Relaxed structures from a DFT study of gaseous Ir(C5Me5); name: (pentamethylcyclopentadienyl)iridium

They can include metastable forms and fragments. An ion may have rearranged or come apart. Learned potentials proposed many of the starting structures.

The neutral form of Ir(C5Me5) (10 C, 15 H and 1 Ir atoms, triplet), relaxed in ωB97X-D3(BJ):
26
pbc="F F F"
Ir -1 -0.682 -1.404
C -0.566 -2.019 1.723
C -0.253 -0.905 0.768
C -1.009 0.308 0.637
C -2.187 0.711 1.473
C -0.409 1.085 -0.415
C -0.769 2.489 -0.801
C 0.757 0.338 -0.909
C 1.781 0.864 -1.87
C 0.856 -0.88 -0.138
C 1.95 -1.901 -0.239
H -0.084 -1.847 2.701
H -0.211 -2.987 1.341
H -1.649 -2.103 1.898
H -2.787 -0.162 1.771
H -1.864 1.223 2.396
H -2.849 1.397 0.924
H -0.215 3.216 -0.182
H -0.525 2.683 -1.854
H -1.844 2.675 -0.667
H 2.284 0.045 -2.401
H 2.549 1.451 -1.336
H 1.317 1.516 -2.623
H 1.581 -2.911 -0.007
H 2.375 -1.929 -1.253
H 2.771 -1.676 0.464

The cation of Ir(C5Me5) (10 C, 15 H and 1 Ir atoms, charge +1, doublet), relaxed in ωB97X-D3(BJ):
26
pbc="F F F"
Ir -0.924 -0.718 -1.325
C -0.519 -2.017 1.771
C -0.264 -0.895 0.815
C -0.994 0.301 0.675
C -2.198 0.734 1.45
C -0.378 1.078 -0.414
C -0.832 2.435 -0.851
C 0.826 0.405 -0.856
C 1.873 0.936 -1.782
C 0.817 -0.88 -0.186
C 1.846 -1.954 -0.341
H 0.192 -1.958 2.611
H -0.379 -2.996 1.29
H -1.535 -1.977 2.183
H -2.675 -0.109 1.966
H -1.903 1.476 2.21
H -2.946 1.209 0.799
H -0.418 3.195 -0.169
H -0.488 2.667 -1.868
H -1.927 2.521 -0.822
H 2.369 0.127 -2.336
H 2.643 1.471 -1.201
H 1.448 1.64 -2.51
H 1.414 -2.952 -0.184
H 2.311 -1.926 -1.336
H 2.64 -1.81 0.411

The anion of Ir(C5Me5) (10 C, 15 H and 1 Ir atoms, charge -1, quartet), relaxed in ωB97X-D3(BJ):
26
pbc="F F F"
Ir 1.107 0.176 -1.537
C -1.85 1.714 -1.033
C -0.795 0.777 -0.517
C 0.317 1.139 0.325
C 0.621 2.517 0.839
C 1.013 -0.07 0.687
C 2.166 -0.169 1.645
C 0.331 -1.179 0.069
C 0.652 -2.632 0.27
C -0.786 -0.655 -0.675
C -1.832 -1.469 -1.382
H -2.687 1.831 -0.317
H -1.43 2.713 -1.225
H -2.269 1.351 -1.984
H 1.699 2.642 1.021
H 0.09 2.733 1.788
H 0.326 3.285 0.107
H 1.827 -0.285 2.693
H 2.798 0.731 1.594
H 2.808 -1.029 1.402
H 0.365 -3.225 -0.612
H 1.732 -2.781 0.422
H 0.125 -3.056 1.148
H -2.667 -1.748 -0.709
H -1.402 -2.398 -1.788
H -2.257 -0.913 -2.232
